Relaxed surfaces of NaAlTe2 (Ibam)

Miller indices refer to the conventional cell with roughly a = 8.6 Å, b = 7.9 Å, c = 6.8 Å. A slab's termination, or an adsorbate's site, needn't be the most stable one. Unless it was free, the lattice is the bulk crystal's, which may come from another functional.

A (100) slab (6 Al, 6 Na and 12 Te atoms), relaxed in r2SCAN+rVV10:
24
Lattice="6.8248 0 0 0 8.1189 0 0 0 25.9392" pbc="T T F"
Te 0 2.52 7.309
Te 3.412 5.598 7.309
Al 1.706 4.059 8.605
Al 5.119 4.059 8.605
Na 1.706 0 9.073
Na 5.119 0 9.073
Te 3.412 2.633 10.067
Te 0 5.485 10.067
Te 0 1.474 11.593
Te 3.412 6.645 11.593
Al 1.706 0 12.97
Al 5.119 0 12.97
Na 1.706 4.059 12.97
Na 5.119 4.059 12.97
Te 3.412 1.474 14.346
Te 0 6.645 14.346
Te 0 2.633 15.872
Te 3.412 5.485 15.872
Na 1.706 0 16.867
Na 5.119 0 16.867
Al 1.706 4.059 17.334
Al 5.119 4.059 17.334
Te 3.412 2.52 18.63
Te 0 5.598 18.63

A (110) slab (12 Al, 12 Na and 24 Te atoms), relaxed in r2SCAN+rVV10:
48
Lattice="6.8248 0 0 0 11.5952 0 0 0 32.2095" pbc="T T F"
Na 5.135 0.078 8.024
Na 5.102 5.876 8.024
Te 3.591 2.972 8.2
Te 6.647 8.769 8.2
Al 1.822 2.977 10.192
Al 1.591 8.774 10.192
Te 0.089 0.992 10.348
Al 5.193 2.981 10.322
Te 0.093 4.963 10.311
Te 3.324 6.789 10.348
Al 5.044 8.778 10.322
Te 3.32 10.76 10.311
Te 3.436 2.985 12.279
Te 6.801 8.782 12.279
Na 1.714 0.125 13.221
Na 5.122 0.122 13.203
Na 1.699 5.923 13.221
Na 5.115 5.92 13.203
Te 0.004 3.057 14.089
Te 3.408 8.855 14.089
Te 3.412 1.057 16.127
Al 1.701 3.068 16.108
Al 5.124 3.068 16.101
Te 3.413 5.079 16.082
Te 0 6.855 16.127
Al 1.711 8.866 16.108
Al 5.114 8.866 16.101
Te 0 10.877 16.082
Te 6.82 3.079 18.12
Te 3.417 8.876 18.12
Na 1.71 0.216 19.007
Na 5.126 0.213 18.988
Na 1.702 6.014 19.007
Na 5.111 6.011 18.988
Te 3.389 3.152 19.93
Te 0.024 8.949 19.93
Te 6.732 1.174 21.898
Al 1.632 3.155 21.887
Te 6.736 5.144 21.862
Te 3.505 6.971 21.898
Al 1.781 8.953 21.887
Te 3.501 10.942 21.862
Al 5.003 3.159 22.018
Al 5.234 8.957 22.018
Te 3.234 3.164 24.01
Te 0.178 8.962 24.01
Na 1.723 0.26 24.186
Na 1.689 6.058 24.186

A (010) slab (6 Al, 6 Na and 12 Te atoms), relaxed in r2SCAN+rVV10:
24
Lattice="6.8248 0 0 0 8.2785 0 0 0 25.7974" pbc="T T F"
Te 0 1.541 7.295
Te 3.412 6.737 7.295
Al 1.706 0 8.587
Al 5.119 0 8.587
Na 1.706 4.139 9.059
Na 5.119 4.139 9.059
Te 3.412 1.436 10.044
Te 0 6.842 10.044
Te 0 2.661 11.527
Te 3.412 5.618 11.527
Na 1.706 0 12.899
Na 5.119 0 12.899
Al 1.706 4.139 12.899
Al 5.119 4.139 12.899
Te 3.412 2.661 14.271
Te 0 5.618 14.271
Te 0 1.436 15.753
Te 3.412 6.842 15.753
Na 1.706 4.139 16.738
Na 5.119 4.139 16.738
Al 1.706 0 17.211
Al 5.119 0 17.211
Te 3.412 1.541 18.502
Te 0 6.737 18.502
